LiZnBiF6 (P3)

LiZnBiF6 was built from NaHgBiF6 (P3; itself a constructed crystal) by replacing Na by Li, then replacing Hg by Zn.

How was it computed?
We optimised the atoms and lattice with plane-wave r2SCAN in our DFT code, keeping the symmetry. We then ran the hybrid HSE06 (VASP) on the result. For comparison we relaxed it with PBEsol (our DFT code).

Computing times, on virtual CPUs of a shared AMD EPYC server
Method | k-points | One run
r2SCAN (our DFT code) | 5×5×7 | 32 s on 1 CPU
PBEsol (our DFT code) | 5×5×7 | 23 s on 1 CPU
r2SCAN+D3(BJ)+SOC (our DFT code) | 5×5×7 | 69 s on 1 CPU
SCAN+rVV10 (VASP) | 5×5×7 | not given
DSH (VASP) | 3×3×4 | not given
HSE06 (VASP) | 3×3×4 | not given
RPA@r2SCAN (VASP) | n/a | not given
HSE06+BSE (VASP) | 5×5×7 | not given
One run is the wall time to compute the 9-atom cell from scratch, at fixed geometry with those k-points, plus any analysis of its bands, orbitals and charges, which differs between methods. One run of DSH (VASP) leaves out the run for its permittivity. Semilocal runs correct the energies, forces and stresses of HSE06 (VASP) for a coarse k-mesh, and a single run's time leaves them out. The time of a method with +BSE in its name includes its semilocal bands and screening, but not the run whose gap it borrows. The RPA's time for a cell covers about twenty starts of its program, on the primitive cell and several k-meshes, which count as one run.

A machine-learned potential finds that this structure, once disturbed, distorts and gains at least 23 meV per atom. Spin-orbit coupling is left out of the properties listed below, though the crystal holds Bi. The HSE06 k-mesh is coarse, which can put its gap about 0.05 eV off.

Where are the atoms?
data_LiZnBiF6
_symmetry_space_group_name_H-M 'P3'
_symmetry_Int_Tables_number 143
_cell_length_a 5.479
_cell_length_b 5.479
_cell_length_c 3.994
_cell_angle_alpha 90
_cell_angle_beta 90
_cell_angle_gamma 120
loop_
_atom_site_label
_atom_site_fract_x
_atom_site_fract_y
_atom_site_fract_z
F1 0.0399 0.3907 0.8305
F2 0.3357 0.2554 0.3275
Li1 0 0 0.0479
Zn1 0.6667 0.3333 0.6469
Bi1 0.3333 0.6667 0.2724

What does the calculation predict?
Band gap (eV): r2SCAN gives 5.38, HSE06 gives 6.36, PBEsol gives 4.60
Formation energy (eV/atom): r2SCAN gives −2.662, PBEsol gives −2.445
Volume per atom (Å³): r2SCAN gives 11.54, PBEsol gives 11.51
Mean static permittivity: r2SCAN gives 22.2

In r2SCAN the gap is indirect; the valence edge is mainly F p and Bi s; the conduction edge is mainly Bi p. The hybrid DSH in the program VASP disagrees on the band gap, giving 8.47 eV. Excitons were added by the Bethe-Salpeter equation (HSE06+BSE, in VASP), on PBEsol bands moved rigidly to the gap of HSE06. In tests, such excitons' binding energies lay up to 35% above those of published calculations. The ions are held still. In a polar crystal their screening weakens the real binding, at times severalfold if it is well under 1 eV. The equation's k-mesh and limited bands can put its refractive index 5% off, or 10% near the absorption edge. HSE06's gap is often 1 to 3 eV too narrow in a wide-gap crystal, and about 1 eV in a thin film, which puts the excitons too low by as much, and an index up to 15% too high. In HSE06+BSE, the lowest direct exciton's binding energy is 1.17 eV, the lowest bright exciton's energy is 5.54 eV and the mean refractive index at 589 nm is 1.84. The binding energy counts from the smallest direct gap, and that exciton is bright.

What is known of its stability?
At 0 K, r2SCAN finds no imaginary vibration at the zone centre. The RPA's numerical error is about 5 meV per atom in a crystal with a clear gap and 15 in one without, or at times three times that, so it doesn't resolve smaller differences. In RPA@r2SCAN (VASP), at the r2SCAN geometry, this crystal's formation energy from the elements is −2.585 eV/atom.